Relaxed structures from a DFT study of an adlayer of Me-amd on Si-terminated CoSi2(111)

They can include metastable forms and reference structures, such as a clean host or a free molecule. Learned potentials proposed many of the starting structures, and made any amorphous part.

A slab (C20Co36H45N10Si72), relaxed in rev-vdW-DF2 with the first 54 atoms held:
183
Lattice="11.3475 0 0 -5.6737 9.8272 0 0 0 30" pbc="T T F"
Si 0 2.184 6
Si 3.783 2.184 6
Si 7.565 2.184 6
Si -1.891 5.46 6
Si 1.891 5.46 6
Si 5.674 5.46 6
Si -3.782 8.735 6
Si 0 8.735 6
Si 3.783 8.735 6
Co 1.891 1.092 6.772
Co 5.674 1.092 6.772
Co 9.456 1.092 6.772
Co 0 4.368 6.772
Co 3.783 4.368 6.772
Co 7.565 4.368 6.772
Co -1.891 7.643 6.772
Co 1.891 7.643 6.772
Co 5.674 7.643 6.772
Si 0 0 7.544
Si 3.783 0 7.544
Si 7.565 0 7.544
Si -1.891 3.276 7.544
Si 1.891 3.276 7.544
Si 5.674 3.276 7.544
Si -3.783 6.552 7.544
Si 0 6.552 7.544
Si 3.783 6.552 7.544
Si 1.891 1.092 9.088
Si 5.674 1.092 9.088
Si 9.456 1.092 9.088
Si 0 4.368 9.088
Si 3.783 4.368 9.088
Si 7.565 4.368 9.088
Si -1.891 7.643 9.088
Si 1.891 7.643 9.088
Si 5.674 7.643 9.088
Co 0 0 9.861
Co 3.783 0 9.861
Co 7.565 0 9.861
Co -1.891 3.276 9.861
Co 1.891 3.276 9.861
Co 5.674 3.276 9.861
Co -3.783 6.552 9.861
Co 0 6.552 9.861
Co 3.783 6.552 9.861
Si 0 2.184 10.633
Si 3.783 2.184 10.633
Si 7.565 2.184 10.633
Si -1.891 5.46 10.633
Si 1.891 5.46 10.633
Si 5.674 5.46 10.633
Si -3.782 8.735 10.633
Si 0 8.735 10.633
Si 3.783 8.735 10.633
Si -0.001 0.002 12.142
Si 1.876 3.279 12.127
Si 5.703 3.255 12.129
Si -3.759 6.537 12.134
Si 3.807 6.564 12.148
Si -1.848 9.792 12.131
Si -1.864 3.245 12.164
Si 0.035 6.526 12.154
Si 1.934 9.801 12.159
Co 3.814 2.158 12.941
Co 7.578 2.137 12.977
Co -1.868 5.446 13.006
Co 1.917 5.436 13.043
Co 5.726 5.439 13.001
Co -3.747 8.705 12.99
Co 0.055 8.705 13.012
Co -0.002 2.188 13.076
Co 3.835 8.746 13.063
Si 1.901 1.081 13.428
Si 7.581 4.322 13.52
Si 3.814 4.36 13.452
Si -1.872 7.635 13.542
Si 5.664 1.079 13.563
Si -0.012 4.386 13.636
Si 1.936 7.64 13.575
Si 5.695 7.637 13.571
Si 9.423 1.109 13.685
Si 3.152 2.583 15.123
Si -2.554 5.773 15.229
Si 5.049 5.848 15.221
Si -0.625 9.07 15.233
Si -4.399 9.155 15.191
Si 6.93 2.424 15.286
Si 1.231 5.869 15.302
Si -0.712 2.629 15.372
Si 3.241 9.08 15.388
Co 1.199 1.577 15.466
Co 3.126 4.83 15.527
Co 6.813 4.611 15.611
Co 4.955 1.42 15.746
Co -2.572 7.999 15.675
Co 1.319 8.02 15.704
Co 5.148 8.001 15.803
Co -0.656 4.815 15.863
Co 8.815 1.442 15.953
Si 2.943 0.447 16.514
Si 1.398 3.664 16.479
Si 10.891 0.423 16.566
Si 4.808 3.629 16.556
Si 7.002 6.693 16.565
Si -0.625 7.104 16.65
Si 6.807 0.242 16.681
Si 8.684 3.741 16.668
Si 3.35 6.891 16.767
H 1.438 5.877 18.077
N 2.404 0.653 18.315
N 1.831 3.535 18.289
N 0.031 0.439 18.359
H -0.176 3.096 18.372
N 4.207 3.618 18.35
N 7.402 6.304 18.378
H 4.435 0.902 18.502
N 8.417 4.155 18.498
N -0.617 7.707 18.468
N 0.739 9.674 18.511
H 7.317 1.674 18.647
H 6.394 8.091 18.552
H 3.725 9.66 18.558
H 6.241 3.48 18.653
H -1.331 5.788 18.711
N 3.316 6.633 18.682
H 9.276 2.311 18.811
H -3.204 8.189 18.837
C 3.002 3.679 18.936
C 1.896 6.397 18.926
C 1.229 0.57 18.957
H 1.382 7.337 19.042
C -4.106 7.592 19.034
C 0.596 3.467 19.053
C 7.883 5.261 19.061
C 0.017 8.712 19.111
C 10.261 0.05 19.207
C 3.574 0.751 19.162
C 5.357 3.767 19.228
C 6.91 0.932 19.339
C -1.07 6.641 19.346
C 8.945 3.158 19.423
H 0.272 4.456 19.404
H 5.451 4.813 19.558
H -1.995 9.659 19.741
H 1.739 5.793 19.829
H 4.85 8.975 19.764
H 9.965 0.834 19.922
H 6.115 1.407 19.929
H 3.537 1.583 19.868
H 0.652 2.792 19.913
H -1.928 6.959 19.947
C 3.845 7.032 19.919
H 7.715 0.623 20.023
H -1.55 3.54 20.002
H -0.289 6.31 20.047
H 8.195 2.807 20.146
H 5.29 3.116 20.116
H -4.319 7.535 20.1
H 2.309 8.528 20.192
C 2.984 3.883 20.444
N 4.949 6.568 20.418
C 1.282 0.566 20.477
C 7.884 5.263 20.576
C -0.108 8.714 20.632
H 3.619 4.74 20.699
H 1.978 4.059 20.831
C 2.973 7.918 20.8
H -3.927 9.465 20.845
H 0.295 0.652 20.936
H 1.897 1.388 20.858
H 7.172 4.51 20.948
H -1.149 8.571 20.95
H 3.401 3.024 20.993
H -2.476 5.001 20.977
H 7.602 6.221 21
H 0.453 7.881 21.073
H 0.256 9.637 21.089
H 3.585 8.586 21.419
H 2.364 7.315 21.494
C 5.246 6.91 21.8
H 5.592 7.957 21.934
H 6.045 6.257 22.174
H 4.385 6.776 22.48

A slab (C24Co36H54N12Si72), relaxed in rev-vdW-DF2 with the first 54 atoms held:
198
Lattice="11.3475 0 0 -5.6737 9.8272 0 0 0 30" pbc="T T F"
Si 0 2.184 6
Si 3.783 2.184 6
Si 7.565 2.184 6
Si -1.891 5.46 6
Si 1.891 5.46 6
Si 5.674 5.46 6
Si -3.782 8.735 6
Si 0 8.735 6
Si 3.783 8.735 6
Co 1.891 1.092 6.772
Co 5.674 1.092 6.772
Co 9.456 1.092 6.772
Co 0 4.368 6.772
Co 3.783 4.368 6.772
Co 7.565 4.368 6.772
Co -1.891 7.643 6.772
Co 1.891 7.643 6.772
Co 5.674 7.643 6.772
Si 0 0 7.544
Si 3.783 0 7.544
Si 7.565 0 7.544
Si -1.891 3.276 7.544
Si 1.891 3.276 7.544
Si 5.674 3.276 7.544
Si -3.783 6.552 7.544
Si 0 6.552 7.544
Si 3.783 6.552 7.544
Si 1.891 1.092 9.088
Si 5.674 1.092 9.088
Si 9.456 1.092 9.088
Si 0 4.368 9.088
Si 3.783 4.368 9.088
Si 7.565 4.368 9.088
Si -1.891 7.643 9.088
Si 1.891 7.643 9.088
Si 5.674 7.643 9.088
Co 0 0 9.861
Co 3.783 0 9.861
Co 7.565 0 9.861
Co -1.891 3.276 9.861
Co 1.891 3.276 9.861
Co 5.674 3.276 9.861
Co -3.783 6.552 9.861
Co 0 6.552 9.861
Co 3.783 6.552 9.861
Si 0 2.184 10.633
Si 3.783 2.184 10.633
Si 7.565 2.184 10.633
Si -1.891 5.46 10.633
Si 1.891 5.46 10.633
Si 5.674 5.46 10.633
Si -3.782 8.735 10.633
Si 0 8.735 10.633
Si 3.783 8.735 10.633
Si -1.877 3.346 12.135
Si 1.905 3.346 12.135
Si 5.688 3.346 12.135
Si -3.769 6.615 12.21
Si 0.013 6.615 12.21
Si 3.795 6.615 12.21
Si -1.879 9.735 12.192
Si 1.903 9.735 12.192
Si 5.686 9.735 12.192
Co 0.014 2.229 12.857
Co 3.796 2.229 12.857
Co 7.578 2.229 12.857
Co -1.883 5.507 12.959
Co 1.9 5.507 12.959
Co 5.683 5.507 12.958
Co -3.767 8.713 13.277
Co 0.016 8.713 13.277
Co 3.798 8.713 13.277
Si 1.9 1.142 13.404
Si 5.682 1.142 13.404
Si 9.464 1.142 13.404
Si 0.003 4.399 13.603
Si 3.786 4.399 13.603
Si 7.568 4.399 13.603
Si -1.876 7.537 13.934
Si 1.906 7.537 13.934
Si 5.689 7.537 13.934
Si 0.013 1.84 15.099
Si 3.795 1.839 15.099
Si 7.578 1.839 15.099
Si -1.909 5.176 15.301
Si 1.874 5.176 15.301
Si 5.656 5.176 15.301
Co 1.932 0.621 15.533
Co 5.714 0.621 15.533
Co 9.497 0.621 15.533
Si -3.757 8.242 15.595
Si 0.025 8.241 15.595
Si 3.807 8.242 15.595
Co -0.046 3.961 15.831
Co 3.736 3.961 15.83
Co 7.519 3.961 15.831
Si 1.834 2.731 16.448
Si 5.617 2.731 16.448
Si 9.399 2.731 16.448
Co -1.869 7.257 16.385
Co 1.913 7.257 16.386
Co 5.696 7.257 16.385
Si -5.613 9.728 16.583
Si -1.83 9.728 16.583
Si 1.952 9.728 16.583
Si 0.035 5.883 16.963
Si 3.818 5.883 16.963
Si 7.6 5.883 16.963
H -2.087 6.992 18.033
H 1.695 6.992 18.033
H 5.478 6.993 18.033
N 0.109 0.606 18.344
N 3.892 0.606 18.344
N 7.674 0.606 18.344
N 1.572 2.473 18.254
N 5.354 2.473 18.254
N 9.137 2.472 18.254
H -0.518 3.647 18.517
H 3.264 3.647 18.517
H 7.047 3.646 18.517
H -4.605 8.276 18.526
H -0.823 8.276 18.527
H 2.96 8.276 18.526
H -2.987 8.8 18.703
H 0.795 8.8 18.702
H 4.578 8.801 18.703
H -2.036 4.503 18.751
H 1.747 4.503 18.751
H 5.53 4.503 18.75
C -1.236 7.291 18.753
C 2.547 7.291 18.752
C 6.33 7.291 18.752
C 0.762 1.648 18.914
C 4.544 1.648 18.914
C 8.326 1.648 18.914
C -1.521 3.557 18.945
C 2.261 3.557 18.945
C 6.044 3.557 18.944
N -0.28 6.233 18.895
N 3.502 6.233 18.893
N 7.284 6.233 18.894
C -2.596 9.652 19.259
C 1.186 9.652 19.259
C 4.969 9.652 19.259
H 2.223 0.381 19.639
H 6.006 0.38 19.639
H 9.788 0.381 19.639
H -1.869 7.359 19.639
H 1.914 7.359 19.638
H 5.696 7.36 19.638
H -1.451 3.423 20.02
H 2.332 3.423 20.02
H 6.115 3.423 20.02
H -2.022 9.288 20.121
H 1.76 9.288 20.121
H 5.543 9.288 20.121
C 0.084 6.073 20.231
C 3.867 6.073 20.23
C 7.648 6.073 20.23
C 0.553 1.898 20.396
C 4.335 1.898 20.396
C 8.117 1.898 20.396
H 0.573 2.98 20.573
H 4.355 2.979 20.573
H 8.137 2.979 20.573
H -0.411 1.526 20.744
H 3.371 1.526 20.744
H 7.153 1.526 20.744
N 0.513 4.96 20.727
N 4.295 4.959 20.725
N 8.076 4.959 20.726
H -4.061 8.228 20.681
H -0.28 8.228 20.682
H 3.503 8.228 20.681
H 1.321 1.408 21.017
H 5.103 1.408 21.017
H 8.885 1.407 21.017
C -3.841 7.277 21.17
C -0.059 7.277 21.17
C 3.724 7.277 21.169
H -2.91 7.403 21.741
H 0.873 7.404 21.741
H 4.655 7.404 21.74
H -0.842 7.088 21.92
H 2.94 7.087 21.919
H 6.722 7.089 21.919
C 0.874 4.88 22.122
C 4.657 4.88 22.121
C 8.438 4.88 22.122
H 1.334 3.898 22.324
H 5.116 3.897 22.322
H 8.894 3.896 22.324
H -2.176 5.639 22.451
H 1.605 5.642 22.453
H 5.389 5.641 22.45
H -0.001 4.972 22.796
H 3.782 4.972 22.794
H 7.563 4.976 22.796

A slab (C24Co36H54N12Si72), relaxed in rev-vdW-DF2 with the first 54 atoms held:
198
Lattice="11.3475 0 0 -5.6737 9.8272 0 0 0 30" pbc="T T F"
Si 0 2.184 6
Si 3.783 2.184 6
Si 7.565 2.184 6
Si -1.891 5.46 6
Si 1.891 5.46 6
Si 5.674 5.46 6
Si -3.782 8.735 6
Si 0 8.735 6
Si 3.783 8.735 6
Co 1.891 1.092 6.772
Co 5.674 1.092 6.772
Co 9.456 1.092 6.772
Co 0 4.368 6.772
Co 3.783 4.368 6.772
Co 7.565 4.368 6.772
Co -1.891 7.643 6.772
Co 1.891 7.643 6.772
Co 5.674 7.643 6.772
Si 0 0 7.544
Si 3.783 0 7.544
Si 7.565 0 7.544
Si -1.891 3.276 7.544
Si 1.891 3.276 7.544
Si 5.674 3.276 7.544
Si -3.783 6.552 7.544
Si 0 6.552 7.544
Si 3.783 6.552 7.544
Si 1.891 1.092 9.088
Si 5.674 1.092 9.088
Si 9.456 1.092 9.088
Si 0 4.368 9.088
Si 3.783 4.368 9.088
Si 7.565 4.368 9.088
Si -1.891 7.643 9.088
Si 1.891 7.643 9.088
Si 5.674 7.643 9.088
Co 0 0 9.861
Co 3.783 0 9.861
Co 7.565 0 9.861
Co -1.891 3.276 9.861
Co 1.891 3.276 9.861
Co 5.674 3.276 9.861
Co -3.783 6.552 9.861
Co 0 6.552 9.861
Co 3.783 6.552 9.861
Si 0 2.184 10.633
Si 3.783 2.184 10.633
Si 7.565 2.184 10.633
Si -1.891 5.46 10.633
Si 1.891 5.46 10.633
Si 5.674 5.46 10.633
Si -3.782 8.735 10.633
Si 0 8.735 10.633
Si 3.783 8.735 10.633
Si 7.594 0.006 12.119
Si 5.703 3.282 12.119
Si 3.811 6.557 12.119
Si 1.82 3.21 12.168
Si -1.859 3.268 12.194
Si -3.751 6.544 12.194
Si -0.071 6.485 12.168
Si -5.642 9.82 12.194
Si -1.962 9.761 12.168
Co 3.739 2.139 12.872
Co 1.848 5.415 12.872
Co -0.043 8.691 12.872
Co 7.551 2.171 13.024
Co 5.66 5.447 13.024
Co 3.768 8.722 13.024
Co 0.008 2.155 13.17
Co -1.883 5.431 13.17
Co -3.774 8.706 13.17
Si 5.635 1.054 13.374
Si 3.743 4.33 13.374
Si 1.852 7.606 13.374
Si 9.453 1.088 13.607
Si 7.562 4.363 13.607
Si 5.67 7.639 13.607
Si 1.956 1.09 13.762
Si 0.065 4.366 13.762
Si -1.827 7.641 13.762
Si 4.289 2.498 15.114
Si 2.397 5.773 15.114
Si 0.506 9.049 15.114
Si 8.203 2.568 15.316
Si 6.311 5.843 15.316
Si 4.42 9.119 15.316
Co 6.285 1.501 15.415
Co 4.394 4.776 15.415
Co 2.502 8.052 15.415
Si 0.662 2.457 15.493
Si -1.229 5.733 15.493
Si -3.12 9.008 15.493
Co 10.062 1.448 15.809
Co 8.17 4.724 15.809
Co 6.279 8 15.809
Co 2.578 1.37 15.992
Co 0.686 4.645 15.993
Co -1.205 7.921 15.993
Si 7.994 0.329 16.378
Si 6.103 3.605 16.378
Si 4.212 6.88 16.378
Si 4.682 0.431 16.658
Si 2.79 3.707 16.658
Si 0.899 6.983 16.658
Si 0.541 0.248 16.936
Si -1.351 3.524 16.936
Si -3.242 6.8 16.936
H 0.511 2.54 18.035
H -1.379 5.817 18.035
H -3.271 9.092 18.036
N 7.677 0.299 18.18
N 5.786 3.575 18.18
N 3.895 6.85 18.18
H 7.664 2.68 18.341
H 5.773 5.955 18.341
H 3.881 9.231 18.341
N 5.348 0.652 18.418
N 3.457 3.928 18.418
N 1.566 7.204 18.419
H 9.548 1.13 18.675
H 2.076 2.092 18.681
H 7.657 4.406 18.675
H 0.185 5.368 18.68
H 5.766 7.682 18.674
H -1.706 8.644 18.681
C 8.988 0.207 18.825
N 0.573 0.606 18.843
H 3.355 0.957 18.832
C 1 1.985 18.84
C 7.097 3.483 18.825
N -1.318 3.882 18.843
H 1.464 4.232 18.831
C -0.891 5.262 18.84
C 5.206 6.759 18.824
N -3.21 7.158 18.844
H -0.427 7.509 18.832
C -2.783 8.537 18.84
C 6.598 0.587 18.914
C 4.707 3.863 18.914
C 2.816 7.138 18.914
C 4.301 0.973 19.375
C 2.409 4.249 19.375
C 0.518 7.525 19.376
H 4.413 1.968 19.8
H 0.702 2.471 19.764
H 2.522 5.243 19.799
H -1.189 5.747 19.764
H 0.631 8.519 19.8
H -3.08 9.022 19.764
H 8.929 0.008 19.891
H 7.038 3.284 19.891
H 5.147 6.56 19.89
C 0.621 0.127 20.154
H 4.26 0.258 20.206
C -1.27 3.403 20.154
H 2.368 3.533 20.206
C -3.162 6.678 20.154
H 0.477 6.809 20.206
C 6.818 0.848 20.388
C 4.927 4.124 20.388
C 3.036 7.399 20.388
H 7.666 1.544 20.471
H 5.774 4.82 20.471
H 3.884 8.095 20.472
N 9.34 2.441 20.603
N 7.449 5.716 20.604
N 5.558 8.992 20.603
H 2.3 1.491 20.705
H 0.41 4.766 20.704
H -1.482 8.041 20.705
H 5.946 1.266 20.889
H 5.203 3.211 20.935
H 4.054 4.541 20.889
H 3.313 6.486 20.935
H 2.163 7.815 20.889
H 1.421 9.762 20.935
C 1.567 0.816 21.148
C -0.324 4.092 21.148
C -2.215 7.367 21.149
H 2.116 0.053 21.717
H 0.224 3.329 21.717
H -1.668 6.604 21.718
H 0.992 1.385 21.895
H -0.899 4.661 21.894
H -2.79 7.937 21.895
C 9.446 2.041 21.988
C 7.554 5.315 21.988
C 5.663 8.591 21.988
H 8.817 1.152 22.16
H 6.927 4.426 22.159
H 5.036 7.701 22.159
H -0.882 1.766 22.31
H -2.773 5.043 22.311
H -4.664 8.319 22.311
H 9.095 2.826 22.688
H 7.202 6.1 22.688
H 5.311 9.376 22.688

A slab (C24Co36H54N12Si72), relaxed in rev-vdW-DF2 with the first 54 atoms held:
198
Lattice="11.3475 0 0 -5.6737 9.8272 0 0 0 30" pbc="T T F"
Si 0 2.184 6
Si 3.783 2.184 6
Si 7.565 2.184 6
Si -1.891 5.46 6
Si 1.891 5.46 6
Si 5.674 5.46 6
Si -3.782 8.735 6
Si 0 8.735 6
Si 3.783 8.735 6
Co 1.891 1.092 6.772
Co 5.674 1.092 6.772
Co 9.456 1.092 6.772
Co 0 4.368 6.772
Co 3.783 4.368 6.772
Co 7.565 4.368 6.772
Co -1.891 7.643 6.772
Co 1.891 7.643 6.772
Co 5.674 7.643 6.772
Si 0 0 7.544
Si 3.783 0 7.544
Si 7.565 0 7.544
Si -1.891 3.276 7.544
Si 1.891 3.276 7.544
Si 5.674 3.276 7.544
Si -3.783 6.552 7.544
Si 0 6.552 7.544
Si 3.783 6.552 7.544
Si 1.891 1.092 9.088
Si 5.674 1.092 9.088
Si 9.456 1.092 9.088
Si 0 4.368 9.088
Si 3.783 4.368 9.088
Si 7.565 4.368 9.088
Si -1.891 7.643 9.088
Si 1.891 7.643 9.088
Si 5.674 7.643 9.088
Co 0 0 9.861
Co 3.783 0 9.861
Co 7.565 0 9.861
Co -1.891 3.276 9.861
Co 1.891 3.276 9.861
Co 5.674 3.276 9.861
Co -3.783 6.552 9.861
Co 0 6.552 9.861
Co 3.783 6.552 9.861
Si 0 2.184 10.633
Si 3.783 2.184 10.633
Si 7.565 2.184 10.633
Si -1.891 5.46 10.633
Si 1.891 5.46 10.633
Si 5.674 5.46 10.633
Si -3.782 8.735 10.633
Si 0 8.735 10.633
Si 3.783 8.735 10.633
Si 7.595 -0.001 12.119
Si 5.693 3.285 12.119
Si 3.81 6.558 12.124
Si 0.042 0.009 12.22
Si 1.8 3.215 12.182
Si -1.848 3.275 12.208
Si -0.079 6.481 12.175
Si -3.739 6.551 12.216
Si -1.975 9.763 12.174
Co 3.729 2.149 12.846
Co -0.043 8.694 12.839
Co 1.849 5.428 12.858
Co 7.544 2.165 13.012
Co 5.654 5.445 13.033
Co 3.771 8.718 13.037
Co -1.857 5.426 13.23
Co -3.764 8.716 13.206
Co 0.015 2.187 13.265
Si 5.618 1.053 13.354
Si 3.726 4.333 13.379
Si 1.844 7.602 13.378
Si 9.454 1.081 13.611
Si 7.558 4.363 13.602
Si 5.677 7.638 13.632
Si 1.98 1.113 13.827
Si -1.796 7.661 13.809
Si 0.127 4.4 13.875
Si 4.193 2.446 15.1
Si 2.278 5.704 15.121
Si 0.427 9.009 15.083
Si 8.123 2.51 15.267
Si 6.253 5.805 15.331
Si 4.384 9.069 15.335
Co 6.206 1.458 15.417
Co 4.317 4.74 15.442
Co 2.452 8.021 15.436
Si -1.297 5.726 15.515
Si -3.158 8.985 15.541
Si 0.597 2.447 15.582
Co 9.992 1.399 15.831
Co 8.121 4.669 15.82
Co 6.247 7.957 15.856
Co 2.51 1.349 16.091
Co -1.243 7.893 16.079
Co 0.603 4.637 16.233
Si 7.919 0.289 16.379
Si 6.036 3.56 16.36
Si 4.146 6.835 16.394
Si 4.624 0.403 16.678
Si 2.771 3.679 16.722
Si 0.878 7.042 16.691
Si -1.548 3.426 16.898
Si 0.489 0.212 16.973
Si -3.245 6.728 16.965
H 0.333 4.817 17.927
H 0.425 2.52 18.076
H -3.36 8.964 18.081
N 7.603 0.261 18.189
N 5.78 3.537 18.171
H -1.165 5.829 18.161
N 3.859 6.81 18.214
H 7.649 2.624 18.28
H 5.75 5.931 18.349
H 3.81 9.194 18.334
N 5.279 0.63 18.44
N 3.463 3.9 18.485
N 1.527 7.148 18.472
C -0.581 5.016 18.61
H 9.474 1.087 18.715
H 2.001 2.095 18.717
H 7.66 4.349 18.665
H 5.731 7.655 18.704
H -1.758 8.651 18.721
C 8.915 0.158 18.833
C 7.099 3.423 18.79
N -1.34 3.843 18.85
C 5.181 6.723 18.848
N 0.516 0.597 18.894
C 6.53 0.561 18.929
H 3.281 0.908 18.854
C 0.926 1.982 18.884
C 4.73 3.837 18.937
N -3.12 7.042 18.888
H -0.474 7.432 18.921
C -2.82 8.459 18.887
H 1.495 4.15 19.038
C 2.785 7.095 18.956
C 4.228 0.948 19.397
C 0.487 7.495 19.434
C 2.468 4.183 19.507
H -0.078 5.379 19.493
H 4.327 1.952 19.805
H 0.627 2.47 19.808
H 7.052 3.193 19.849
H 0.589 8.51 19.806
H -3.162 8.927 19.807
H 2.58 5.175 19.938
H 5.132 6.511 19.914
H 3.175 9.759 19.894
C 0.56 0.125 20.205
H 4.2 0.243 20.238
C -1.368 3.436 20.178
C -3.079 6.58 20.207
H 2.497 3.45 20.327
H 0.481 6.829 20.308
C 6.754 0.833 20.401
C 5 4.108 20.401
C 3.017 7.386 20.423
H 7.628 1.492 20.48
H 5.917 4.713 20.464
H 3.896 8.046 20.486
N 9.306 2.409 20.583
N 7.596 5.569 20.647
N 5.536 8.956 20.647
H 2.265 1.442 20.741
H -1.45 7.988 20.77
H 5.897 1.302 20.882
H 4.189 4.643 20.895
H 2.167 7.868 20.904
H 5.164 3.184 20.975
H 0.522 4.192 21.041
H 3.241 6.482 21.007
H 1.304 9.747 20.972
C 1.457 0.872 21.203
C -0.565 4.25 21.2
H -0.842 5.307 21.188
C -2.251 7.393 21.213
H 0.863 1.569 21.814
H -2.9 8.084 21.77
H 1.909 0.157 21.902
H 9.022 0.898 21.983
C 9.35 1.95 21.952
H -1.812 6.73 21.967
C 5.62 8.578 22.04
C 7.628 5.225 22.051
H -0.761 3.881 22.21
H 7.052 4.298 22.205
H 4.965 7.709 22.22
H -1.003 1.971 22.43
H -4.719 8.274 22.372
H -2.712 5.038 22.464
H 8.661 2.516 22.611
H 7.162 6.003 22.688
H 5.289 9.38 22.729
